Relaxed structures: PtSi3 on amorphous HfO2

The learned potential PET-MAD made the oxide and the electrode by melting and quenching. DFT then relaxed the atoms toward forces of 0.1 eV/Å.

A periodic stack of oxide and electrode (Hf42O84Pt21Si64), relaxed in r2SCAN:
211
Lattice="10.5 0 0 0 10.5 0 0 0 27.7748" pbc="T T T"
Hf 6.373 4.214 0.036
Hf 4.675 10.306 0.019
Hf 1.343 1.531 0.349
Hf 2.521 4.831 0.417
Hf 7.988 1.257 0.589
O 8.029 5.3 0.714
Hf 0.158 8.54 0.75
O 9.864 2.012 1.003
O 6.216 2.426 0.971
O 0.33 4.953 1.23
O 8.976 9.752 1.184
O 1.269 10.223 1.271
O 6.429 10.495 1.368
O 1.752 7.732 1.667
O 7.167 7.492 1.776
O 4.018 9.624 1.775
O 5.809 4.899 1.944
O 1.685 2.643 2.046
O 2.716 5.445 2.226
O 9.932 7.521 2.45
Hf 10.175 3.408 2.574
O 8.027 3.317 2.666
Hf 7.578 5.626 2.738
O 4.196 1.641 2.815
Hf 5.64 3.125 2.902
Hf 8.413 8.754 2.905
Hf 2.384 9.274 2.924
Hf 1.058 6.282 3.128
Hf 5.417 10.46 3.132
O 9.481 5.152 3.561
Hf 2.57 2.439 3.843
O 1.751 0.466 3.898
O 6.524 1.575 3.878
O 9.83 2.053 3.987
O 1.273 4.179 4.035
O 6.925 9.528 4.083
O 7.906 7.046 4.23
O 4.093 9.279 4.188
O 1.718 7.883 4.267
O 4.223 3.626 4.413
O 9.512 9.644 4.371
O 6.825 4.498 4.455
Hf 7.989 2.606 4.807
O 4.946 6.463 5.202
Hf 0.199 0.651 5.259
O 0.459 6.112 5.419
Hf 8.896 5.899 5.535
O 1.562 2.315 5.657
Hf 4.477 8.255 5.85
Hf 5.194 4.688 5.88
Hf 7.921 9.563 5.905
O 8.545 0.964 5.953
O 9.356 3.748 6.032
Hf 1.117 4.226 6.136
O 6.431 2.912 6.281
O 9.103 7.881 6.408
O 6.193 8.889 6.52
O 0.738 9.777 6.526
Hf 0.978 7.863 6.572
O 3.05 4.7 6.771
O 2.867 7.82 6.906
Si 4.141 0.584 6.978
Si 5.945 1.971 7.581
Si 9.382 3.298 7.817
Si 7.498 5.596 7.837
Si 8.554 7.678 8.073
Si 0.389 1.599 8.395
Si 2.657 1.618 8.425
Si 3.276 5.175 8.42
Pt 10.204 5.375 8.576
Si 5.366 6.371 8.678
Si 7.815 1.6 8.905
Si 4.035 10.03 9.114
Si 5.287 3.268 9.382
Pt 10.44 7.99 9.45
Pt 7.92 9.629 9.432
Si 1.966 6.736 9.586
Si 5.778 8.511 9.684
Si 10.353 10.349 9.795
Si 0.45 3.505 9.94
Pt 2.907 3.393 10.019
Si 6.801 4.996 9.981
Si 2.116 9.065 10.072
Si 4.351 1.396 10.489
Pt 7.343 2.801 11.038
Si 9.777 6.077 10.964
Si 8.655 8.22 11.318
Si 2.458 5.374 11.439
Si 7.503 0.397 11.494
Si 9.703 2.866 11.802
Pt 7.479 6.129 11.919
Si 5.473 7.725 11.94
Si 10.361 0.682 12.004
Si 3.555 2.966 12.359
Si 2.298 9.208 12.416
Pt 5.496 1.212 12.576
Pt 2.129 1.113 12.864
Si 0.646 5.82 12.854
Si 4.158 6.013 12.856
Si 4.521 9.628 13.029
Pt 5.512 4.004 13.244
Si 7.914 4.098 13.15
Pt 8.74 9.689 13.247
Si 7.161 7.855 13.746
Pt 0.869 7.989 13.914
Pt 10.109 3.996 14.069
Si 0.486 10.307 14.241
Si 7.213 0.755 14.321
Si 1.399 2.565 14.632
Si 5.128 2.275 14.807
Pt 8.126 5.888 14.866
Si 3.545 6.363 15.154
Si 9.35 8.015 15.243
Si 8.722 2.312 15.275
Si 4.661 9.271 15.33
Si 5.875 4.818 15.473
Pt 5.779 7.168 15.828
Si 1.269 6.859 15.929
Pt 0.078 1.106 16.138
Pt 5.914 0.581 16.334
Si 3.367 2.546 16.308
Pt 2.01 4.552 16.273
Si 10.022 5.284 16.292
Pt 2.631 8.777 16.355
Si 7.78 3.952 16.652
Si 6.824 8.997 16.77
Si 2.271 0.565 16.95
Pt 5.503 3.17 17.338
Pt 9.056 9.24 17.378
Si 8.815 1.027 17.88
Si 0.546 8.122 17.891
Si 3.79 4.73 17.984
Si 5.102 6.655 18.139
Si 0.802 3.825 18.329
Pt 9.108 4.971 18.485
Si 3.662 8.627 18.487
Si 0.464 1.519 18.612
Si 5.608 9.886 18.666
Si 7.605 2.84 18.858
Si 5.581 1.635 19.182
Si 2.204 0.06 19.317
Si 7.24 6.345 19.314
Si 7.641 8.886 19.283
Si 10.332 6.649 19.632
Si 2.614 4.106 19.899
Si 3.44 1.987 19.98
O 1.091 6.391 20.756
O 7.955 9.514 20.828
O 7.24 5.734 20.947
O 9.51 7.445 20.975
Hf 7.633 3.774 21.56
O 7.578 1.69 21.733
O 3.469 1.812 21.725
O 9.574 3.983 21.701
O 5.677 7.658 21.751
Hf 0.834 4.731 21.949
Hf 7.609 7.673 21.913
O 0.234 9.993 21.878
Hf 2.417 0.022 21.984
O 5.501 3.427 22.105
O 2.5 8.485 22.068
Hf 0.586 7.945 22.223
Hf 8.839 0.207 22.33
O 4.432 10.091 22.411
Hf 5.582 1.353 22.499
Hf 3.601 3.602 22.907
O 2.893 5.491 22.892
Hf 4.31 8.046 23.002
O 1.486 3.144 23.081
O 0.498 6.176 23.435
O 7.927 9.294 23.358
O 8.037 6.689 23.632
O 7.605 3.869 23.686
O 1.903 0.451 23.891
O 9.538 1.359 23.905
O 4.414 2.038 24.047
O 6.895 1.025 24.052
O 0.256 8.599 24.124
O 5.02 6.353 24.359
Hf 0.703 2.087 24.65
O 2.841 7.75 24.647
O 5.286 8.862 24.597
Hf 6.837 5.457 24.671
Hf 2.23 5.767 24.833
O 3.088 3.904 25.01
Hf 8.025 2.451 25.192
Hf 9.738 7.26 25.333
Hf 6.892 9.866 25.287
Hf 1.757 9.502 25.381
O 9.859 3.332 25.453
O 6.139 3.575 25.758
O 8.376 5.629 25.942
O 8.139 8.376 25.927
Hf 4.35 2.523 26.044
O 0.545 5.737 25.951
Hf 4.52 7.528 26.095
O 0.958 0.781 26.216
O 5.534 0.821 26.258
O 8.106 0.695 26.454
O 0.513 8.568 26.536
O 3.361 9.208 26.665
O 6.007 6.133 26.772
O 3.078 6.203 26.752
O 5.916 8.723 27.114
O 8.132 3.143 27.217
O 1.291 3.434 27.21
Hf 9.804 4.635 27.198
O 3.331 1.373 27.478
O 4.246 3.906 27.646
O 9.557 7.008 27.557
Hf 7.532 7.258 27.598

A periodic stack of oxide and electrode (Hf42O84Pt21Si64), relaxed in r2SCAN:
211
Lattice="10.5 0 0 0 10.5 0 0 0 27.4648" pbc="T T T"
O 0.588 3.439 0.056
O 6.373 1.175 0.183
Hf 2.502 2.052 0.219
O 4.033 3.511 0.347
O 1.088 6.331 0.284
Hf 6.175 3.197 0.844
O 3.686 6.123 0.819
Hf 5.565 7.289 0.806
O 6.609 9.154 0.821
O 1.293 8.825 0.927
O 3.898 8.759 1.082
O 9.302 8.29 1.154
Hf 5.092 0.033 1.367
O 9.453 5.132 1.521
Hf 10.345 10.207 1.493
O 7.296 6.539 1.623
O 9.89 1.825 1.726
O 1.906 0.672 1.814
O 2.248 3.17 1.979
Hf 0.181 6.985 2.017
O 4.809 1.969 2.224
Hf 0.263 3.67 2.26
Hf 3.686 4.697 2.37
O 5.627 4.512 2.472
O 8.497 10.357 2.506
Hf 7.808 8.381 2.638
O 7.257 2.735 2.698
O 2.036 7.288 2.782
Hf 2.512 9.237 2.771
O 5.749 8.064 2.899
Hf 7.719 4.93 2.955
O 4.093 10.393 3.14
O 1.04 5.241 3.324
O 0.374 9.263 3.272
O 9.155 6.836 3.405
Hf 8.704 1.536 3.595
Hf 2.728 1.715 3.566
O 9.266 3.656 3.832
O 3.991 5.99 3.865
O 0.889 2.494 4.047
Hf 5.646 2.405 4.124
O 3.645 3.482 4.092
O 7.028 6.202 4.457
O 1.992 0.1 4.589
O 8.017 8.794 4.585
O 7.014 1.033 4.671
Hf 2.16 6.612 4.728
O 3.259 8.397 4.7
Hf 5.445 7.421 4.858
O 9.405 0.526 5.211
O 4.144 1.414 5.214
O 5.94 3.869 5.331
O 0.433 7.574 5.317
Hf 0.346 9.631 5.363
Hf 0.23 3.885 5.483
Hf 8.819 7.001 5.474
O 5.574 9.348 5.62
O 1.976 4.86 5.787
Hf 4.15 4.547 5.888
Hf 3.704 10.086 5.864
O 9.443 5.246 5.99
Hf 7.501 10.051 6.127
O 4.24 6.476 6.214
O 7.12 7.55 6.616
O 9.345 9.004 6.852
O 1.808 9.626 6.887
Si 10.337 2.28 7.666
Si 6.601 1.193 8.128
Si 6.96 7.27 8.258
Si 3.712 3.769 8.357
Si 6.112 5.059 8.391
Si 9.665 9.311 8.546
Si 4.474 9.987 8.54
Si 1.568 9.31 8.554
Si 7.624 3.243 9.02
Si 1.694 2.621 9.059
Pt 6.765 9.484 9.143
Si 10.368 6.061 9.22
Pt 9.063 0.943 9.274
Si 4.578 1.817 9.279
Si 2.208 7.058 9.33
Pt 9.872 3.81 9.571
Pt 4.218 5.543 9.816
Pt 2.587 0.463 9.925
Pt 8.714 7.645 9.923
Pt 1.726 4.739 10.664
Si 6.648 4.986 10.748
Si 0.395 0.943 10.946
Si 3.968 7.752 10.888
Si 6.567 2.617 11.198
Si 8.881 5.488 11.234
Si 6.547 8.314 11.281
Pt 4.368 1.951 11.641
Si 8.448 0.704 11.688
Si 1.589 6.918 11.739
Si 0.528 3.143 11.885
Si 3.683 4.238 11.921
Si 10.074 8.145 11.862
Si 3.826 9.998 11.886
Pt 6.267 10.471 12.233
Pt 5.417 6.236 12.268
Pt 10.285 10.282 13.029
Pt 3.283 7.864 13.213
Pt 7.416 2.471 13.417
Si 9.299 3.902 13.436
Pt 9.364 6.448 13.525
Si 3.094 1.403 13.626
Si 5.821 4.272 13.689
Si 7.005 6.93 13.905
Si 2.019 9.805 13.861
Pt 1.075 2.48 14.22
Si 2.978 3.953 14.172
Si 6.63 9.285 14.236
Si 5.421 1.296 14.292
Si 9.051 8.758 14.458
Si 9.269 1.343 14.69
Si 3.061 6.197 14.951
Si 0.761 6.487 15.236
Si 4.02 8.53 15.331
Si 9.803 4.707 15.642
Pt 4.757 4.38 15.771
Si 6.47 6.16 16.077
Si 0.562 8.688 16.051
Pt 5.419 10.262 16.175
Si 0.373 2.713 16.53
Pt 2.473 9.967 16.459
Si 8.791 8.998 16.864
Pt 4.27 6.87 17.053
Pt 9.236 0.952 17.219
Si 6.899 1.28 17.157
Si 8.528 5.859 17.162
Si 6.258 8.342 17.42
Si 6.149 3.423 17.473
Si 3.989 0.847 17.85
Si 3.84 3.281 17.822
Pt 10.415 7.21 17.84
Si 1.115 0.73 18.079
Si 2.306 7.841 18.061
Si 1.463 3.428 18.597
Si 7.858 4.348 18.72
Si 9.639 2.823 18.832
Si 3.665 5.498 18.886
Si 1.174 5.745 19.326
Si 7.293 0.589 19.376
Si 7.207 8.777 19.516
Si 9.484 8.207 19.733
O 7.526 5.227 20.042
Si 0.417 10.014 20.016
Si 3.878 0.075 20.106
Si 2.46 8.75 20.225
Si 9.213 1.217 20.431
O 3.04 1.326 20.908
Hf 1.136 2.132 20.919
Si 2.959 6.556 20.857
O 6.559 8.213 21.001
O 9.502 7.475 21.311
O 4.956 10.387 21.407
Hf 7.478 6.391 21.57
O 1.222 3.973 21.804
O 9.637 1.881 21.92
Hf 0.457 5.946 22.042
O 6.087 5.399 22.414
O 9.064 5.378 22.54
O 2.676 6.035 22.508
O 8.125 10.078 22.7
Hf 3.882 1.072 22.836
Hf 6.202 9.374 22.794
O 4.187 3.144 22.917
O 1.862 1.905 23.242
O 2.692 9.784 23.17
O 0.744 7.63 23.271
O 7.486 7.686 23.378
O 7.678 3.055 23.465
Hf 2.356 3.852 23.507
O 4.774 8.026 23.512
Hf 9.463 8.643 23.458
O 5.808 0.821 23.569
Hf 8.67 1.288 23.691
Hf 5.883 3.959 23.748
Hf 2.756 7.874 23.849
O 10.33 10.46 23.959
O 0.628 4.926 24.094
Hf 9.001 4.437 24.29
O 4.717 5.444 24.583
Hf 1.67 0.287 24.767
O 3.621 1.001 24.881
O 9.817 2.626 24.925
O 7.256 5.256 24.892
Hf 6.105 7.055 24.889
O 6.316 9.319 25.199
O 9.196 8.436 25.34
O 7.849 0.858 25.503
O 5.509 2.998 25.594
O 2.54 3.74 25.622
O 2.446 6.369 25.606
O 2.195 8.944 25.56
Hf 5.532 1.028 25.703
O 9.527 5.383 26.038
Hf 0.947 5.029 26.216
Hf 4.113 5.03 26.426
O 4.627 7.352 26.379
O 1.121 1.14 26.51
Hf 7.903 9.321 26.529
O 7.183 7.289 26.669
Hf 9.49 2.024 26.851
O 8.027 3.32 27.179
Hf 2.571 7.772 27.223
O 9.349 0.064 27.268
O 3.956 0.688 27.305
O 5.947 5.143 27.327
Hf 7.992 5.427 27.416

A periodic stack of oxide and electrode (Hf42O84Pt21Si64), relaxed in r2SCAN:
211
Lattice="10.5 0 0 0 10.5 0 0 0 27.7717" pbc="T T T"
O 5.686 3.97 0.107
O 9.513 7.501 0.058
O 7.469 9.418 0.075
O 4.714 9.699 0.141
Hf 1.321 0.393 0.223
Hf 4.901 5.939 0.583
Hf 1.028 7.271 0.626
O 7.367 5.738 0.826
O 3.224 7.421 0.776
Hf 7.871 3.809 0.875
Hf 7.693 7.746 1.087
Hf 3.943 3.04 1.184
O 5.514 1.527 1.254
O 0.753 5.476 1.491
O 5.713 7.565 1.587
O 1.926 3.277 1.738
O 2.594 10.107 1.794
O 0.318 0.476 2.026
Hf 4.204 8.91 2.032
O 4.363 4.942 2.235
O 9.459 3.353 2.391
O 0.462 8.086 2.435
O 7.001 3.296 2.629
O 8.294 8.383 2.853
Hf 0.903 4.347 3.124
O 4.162 2.618 3.183
O 5.43 9.998 3.224
O 7.836 0.668 3.259
Hf 9.684 1.486 3.326
Hf 5.94 1.627 3.312
Hf 1.361 9.665 3.442
O 9.7 5.421 3.943
O 3.236 8.459 3.855
Hf 9.721 7.371 4.039
O 2.358 5.278 4.149
O 6.467 5.575 4.101
Hf 4.562 4.529 4.197
O 0.915 2.653 4.261
Hf 7.977 4.162 4.287
O 2.686 0.404 4.538
Hf 7.314 9.482 4.461
O 10.443 0.104 4.576
O 6.091 3.219 4.924
O 8.899 2.512 5.048
O 0.851 7.964 4.955
O 8.159 7.678 5.221
O 5.704 0.758 5.264
Hf 4.228 9.806 5.324
Hf 2.537 6.874 5.448
O 5.776 8.501 5.367
O 4.446 6.128 5.503
Hf 2.135 1.941 5.615
O 3.642 3.223 5.777
Hf 6.443 6.657 5.872
O 8.2 10.193 6.022
O 7.99 5.092 6.14
Hf 9.13 1.226 6.623
O 3.188 8.586 6.556
Hf 5.295 2.324 6.667
O 3.818 0.751 6.986
O 0.797 1.349 6.997
O 7.287 2.074 7.103
Si 8.322 5.202 7.768
Si 1.962 5.883 7.857
Si 2.607 8.143 8.115
Si 5.695 4.681 8.521
Pt 6.835 6.911 8.491
Si 4.056 0.356 8.743
Si 0.871 1.191 8.725
Si 7.408 2.59 8.709
Si 9.128 7.555 8.757
Pt 4.159 6.564 8.999
Pt 9.457 3.75 9.088
Si 5.449 8.818 9.099
Pt 9.089 1.008 9.338
Si 0.112 5.827 9.291
Pt 5.146 2.342 9.499
Si 3.377 4.191 9.648
Pt 2.045 9.868 9.583
Si 10.03 9.443 9.769
Si 1.224 3.154 9.859
Si 6.882 0.731 10.43
Si 8.11 7.708 10.947
Si 5.705 4.298 11.19
Si 4.349 7.633 11.158
Si 8.849 3.843 11.413
Pt 6.192 9.159 11.436
Si 1.124 5.739 11.475
Pt 3.647 5.336 11.713
Si 1.06 9.621 11.794
Si 0.755 2.142 11.951
Si 7.519 5.689 11.956
Pt 2.749 0.782 12.233
Pt 7.003 2.427 12.183
Si 5.114 0.781 12.405
Pt 2.269 7.649 12.354
Pt 9.204 9.37 12.378
Si 9.074 1.33 12.747
Si 10.302 7.276 12.853
Si 0.094 4.206 12.953
Pt 4.944 7.829 13.596
Si 2.276 2.47 13.808
Si 2.64 9.541 13.805
Si 7.16 9.118 13.876
Si 6.295 3.899 14.097
Si 3.963 4.071 14.053
Si 3.224 6.284 14.189
Si 6.656 6.316 14.15
Si 6.28 0.7 14.552
Si 9.733 9.336 14.806
Pt 8.058 2.33 14.87
Si 9.953 6.442 15.026
Si 10.157 3.857 15.254
Si 4.158 9.086 15.52
Si 9.917 1.072 15.739
Si 1.389 8.9 15.759
Si 1.649 6.55 15.916
Pt 8.082 7.83 15.879
Pt 1.516 2.315 16.009
Si 3.501 3.913 16.408
Si 7.007 5.656 16.492
Pt 4.978 0.561 16.553
Si 7.066 1.897 16.985
Si 2.481 0.399 17.074
Si 6.354 9.056 17.142
Pt 8.581 4.009 17.207
Si 4.443 7.738 17.321
Pt 4.977 5.496 17.684
Si 5.021 2.805 17.839
Pt 2.123 5.294 17.934
Si 9.886 0.569 18.029
Si 9.27 7.643 18.014
Pt 0.902 9.287 18.224
Si 10.175 5.316 18.293
Si 1.866 2.862 18.426
Si 7.789 0.712 18.92
Si 6.838 4.031 18.881
Si 10.059 2.922 19.026
Si 1.162 7.151 19.024
Si 3.17 8.612 19.094
Si 3.782 1.811 19.531
Si 6.441 9.492 19.488
Si 3.653 6.304 19.584
Si 6.15 5.974 19.943
Si 7.802 7.65 19.931
Si 8.111 2.584 20.267
Si 4.318 10.144 20.344
O 0.817 7.062 20.66
Hf 0.951 4.931 20.759
Hf 0.021 9.223 20.99
O 3.998 2.519 21.129
O 3.099 5.542 21.054
O 1.185 0.254 21.23
O 8.771 7.683 21.304
O 9.066 10.347 21.734
O 7.815 2.561 21.923
O 1.359 3.238 21.89
Hf 2.385 1.422 22.179
O 9.927 5.062 22.179
Hf 4.726 5.862 22.237
Hf 5.639 2.248 22.411
O 5.863 4.239 22.603
O 6.304 0.287 22.746
O 5.232 7.831 22.709
O 0.358 8.406 22.84
Hf 4.606 9.684 23.146
Hf 9.348 6.995 23.151
O 2.622 9.841 23.248
Hf 8.204 0.158 23.396
O 4.119 1.435 23.549
O 7.484 6.197 23.471
Hf 7.952 4.144 23.58
O 2.075 5.268 23.684
Hf 0.705 3.807 23.763
O 1.605 1.902 23.998
O 7.92 8.746 24.006
O 6.76 2.54 24.203
O 4.689 5.965 24.271
O 9.405 2.711 24.372
O 9.729 5.262 24.5
Hf 1.212 9.15 24.527
Hf 6.12 7.307 24.735
O 9.97 10.448 24.677
O 5.07 9.074 25.099
O 2.494 7.66 25.163
O 10.045 7.727 25.17
O 4.178 3.735 25.291
Hf 2.951 5.53 25.417
Hf 3.071 1.949 25.462
O 7.461 4.659 25.597
O 7.674 0.312 25.683
O 1.688 3.71 25.688
O 2.512 10.462 25.827
Hf 5.979 3.302 25.907
Hf 9.335 1.579 26.106
Hf 8.758 9.072 26.091
O 5.088 1.468 26.153
O 7.568 7.303 26.231
Hf 9.215 5.953 26.308
O 4.786 6.881 26.523
Hf 3.57 8.646 26.601
O 0.976 5.963 26.742
O 9.95 10.373 27.157
O 0.321 2.137 27.33
O 7.66 2.243 27.293
Hf 6.224 0.481 27.424
O 1.566 8.928 27.37
O 9.515 4.343 27.493
O 2.843 1.929 27.574
O 3.217 4.759 27.625
Hf 1.163 4.031 27.695

A periodic stack of oxide and electrode (Hf42O84Pt21Si64), relaxed in r2SCAN:
211
Lattice="10.5 0 0 0 10.5 0 0 0 27.7563" pbc="T T T"
Hf 8.488 9.516 0.09
Hf 5.778 1.7 0.213
Hf 3.369 9.076 0.212
Hf 0.399 1.669 0.334
Hf 5.831 6.64 0.35
O 10.109 8.368 0.471
O 4.667 0.041 0.946
O 1.885 0.114 0.855
O 7.205 0.349 1.046
O 9.34 2.893 1.111
O 2.03 5.359 1.149
O 4.56 5.24 1.209
O 7.168 8.176 1.24
O 4.062 2.59 1.372
O 7.369 5.458 1.389
O 10.056 5.547 1.414
O 1.972 7.903 1.507
O 4.517 7.897 1.611
O 9.773 0.207 1.713
O 6.596 2.679 1.937
O 1.273 2.506 2.025
Hf 0.415 9.075 2.273
Hf 8.341 1.602 2.37
Hf 5.944 9.506 2.4
Hf 2.861 1.094 2.554
Hf 3.314 6.503 2.688
Hf 5.084 3.838 2.754
Hf 0.887 4.425 2.822
Hf 8.556 6.21 2.887
O 3.08 4.269 3.226
O 9.652 7.875 3.298
O 4.405 0 3.446
O 5.311 5.774 3.421
O 1.635 10.112 3.426
O 7.289 0.194 3.515
O 9.427 4.636 3.74
O 1.477 6.235 3.676
O 9.248 1.994 4.064
O 5.882 8.427 4.085
O 3.456 7.694 4.347
O 2.479 1.709 4.427
O 5.039 3.129 4.622
O 7.741 6.67 4.66
O 1.07 3.97 4.89
O 9.766 10.075 4.91
Hf 5.688 6.568 5.183
Hf 7.981 0.499 5.348
Hf 3.03 3.523 5.28
Hf 4.729 9.702 5.334
Hf 1.259 0.057 5.399
Hf 9.689 3.403 5.508
Hf 9.236 8.14 5.487
O 3.674 5.432 5.601
Hf 2.109 6.835 5.559
O 0.872 8.386 5.669
O 5.888 0.744 5.848
O 7.817 2.491 5.942
O 7.706 9.178 6.08
O 2.998 10.06 6.127
O 0.398 1.8 6.297
Hf 5.937 2.739 6.532
O 6.293 4.916 6.474
O 4.94 7.952 6.526
O 3.845 2.663 6.985
Si 9.437 5.952 7.227
Si 7.255 5.256 7.862
Si 0.345 1.947 8.008
Si 4.729 7.394 8.132
Pt 9.188 3.652 8.298
Si 2.544 6.378 8.425
Si 3.266 2.336 8.589
Si 9.18 8.044 8.61
Si 6.256 1.271 8.82
Pt 10.37 10.222 8.757
Pt 1.468 3.877 8.897
Si 2.277 0.088 8.962
Si 8.638 1.389 9.186
Pt 6.878 7.382 9.205
Si 10.263 5.63 9.45
Si 5.787 9.55 9.5
Pt 3.524 8.712 9.594
Pt 0.896 7.657 9.889
Si 6.329 4.994 10.066
Pt 4.893 2.867 10.289
Si 3.429 4.89 10.262
Si 8.549 4.752 11.08
Si 10.092 9.251 11.142
Si 6.808 1.579 11.25
Si 1.037 3.14 11.211
Si 7.98 8.088 11.236
Pt 4.853 6.67 11.309
Pt 9.162 2.402 11.373
Pt 1.987 10.082 11.427
Si 2.982 1.771 11.719
Si 4.145 8.995 11.903
Pt 6.403 9.755 11.911
Si 0.446 6.459 11.983
Si 0.201 0.843 12.456
Pt 2.179 4.93 12.466
Si 5.152 3.29 12.688
Pt 8.493 6.327 12.977
Si 6.103 5.531 13.065
Si 3.578 6.69 13.371
Si 8.477 2.255 13.635
Pt 10.471 8.284 13.617
Si 2.315 8.735 13.665
Si 7.63 8.658 13.773
Si 5.319 10.092 14.09
Si 6.165 1.796 14.248
Pt 3.409 2.187 14.155
Si 9.251 0.007 14.371
Si 8.644 4.448 14.511
Si 1.145 1.309 14.687
Si 1.866 4.02 14.664
Si 5.209 6.394 15.19
Si 9.661 6.649 15.212
Si 3.207 10.325 15.202
Pt 10.292 3.019 15.72
Pt 6.257 8.579 15.793
Si 0.356 8.567 16.032
Si 2.535 7.677 16.267
Si 3.639 2.881 16.465
Si 7.444 0.125 16.64
Pt 6.119 2.236 16.611
Si 7.867 3.87 16.6
Si 0.447 5.178 16.579
Pt 2.816 5.336 16.583
Pt 10.187 0.299 16.701
Si 8.18 7.587 16.752
Si 5.299 4.612 16.852
Pt 3.645 9.385 17.509
Si 4.736 0.966 18.048
Si 9.46 2.296 17.979
Si 7.918 5.739 18.038
Si 5.801 8.603 18.218
Si 9.37 9.08 18.213
Si 1.559 0.093 18.427
Si 2.77 2.065 18.54
Si 10.039 5.508 18.744
Si 7.214 1.879 18.854
Si 7.42 10.087 19.001
Si 3.067 5.661 19.088
Si 5.233 4.96 19.166
Si 2.759 7.969 19.194
Si 0.386 7.583 19.267
Si 6.546 6.791 19.58
Si 10.293 3.491 19.881
Si 2.117 3.748 20.004
Si 5.9 3.108 20.388
O 2.977 8.639 20.771
O 0.345 7.678 21.025
Hf 1.054 9.683 21.117
O 9.464 3.18 21.345
O 0.935 1.249 21.612
O 2.837 3.416 21.551
O 4.361 0.598 21.734
O 6.661 3.729 21.833
O 8.616 5.786 21.846
O 6.363 8.747 21.777
O 9.653 9.911 21.904
O 7.642 1.066 22.017
Hf 4.351 9.106 22.241
O 4.645 6.749 22.267
Hf 6.703 6.799 22.28
Hf 9.607 1.39 22.449
Hf 2.732 1.582 22.513
Hf 3.406 5.177 22.539
Hf 5.881 1.793 22.725
Hf 10.401 6.701 22.726
O 2.295 9.994 22.791
Hf 8.286 4.16 22.921
Hf 7.822 9.601 22.982
O 1.534 5.417 23.206
O 8.684 7.748 23.313
O 6.045 10.434 23.691
O 9.554 2.815 23.948
O 4.456 4.398 23.928
O 4.133 1.699 23.995
O 7.005 5.465 24.007
O 0.715 7.964 23.998
O 8.798 0.396 24.236
O 1.837 2.732 24.194
O 9.617 5.394 24.231
O 3.993 8.71 24.186
O 6.922 2.814 24.32
O 6.547 7.966 24.281
Hf 2.084 9.075 24.835
Hf 0.624 4.147 24.959
Hf 8.176 6.868 25.194
O 1.419 0.339 25.349
Hf 5.81 4.312 25.442
Hf 5.657 9.4 25.45
Hf 2.96 1.591 25.637
Hf 8.358 1.827 25.614
O 7.887 8.599 26.233
O 3.793 10.285 26.215
O 6.599 0.621 26.311
O 9.824 3.313 26.391
O 1.673 5.168 26.378
O 4.551 2.813 26.536
O 4.54 5.431 26.568
O 7.065 5.742 26.56
O 9.591 6.152 26.702
O 2.054 8.073 26.656
O 9.399 0.685 26.975
O 7.182 3.163 26.97
O 5.059 8.152 26.959
O 1.935 2.623 27.08
Hf 3.247 4.275 27.593
Hf 8.659 4.567 27.741
Hf 0.835 6.674 27.704
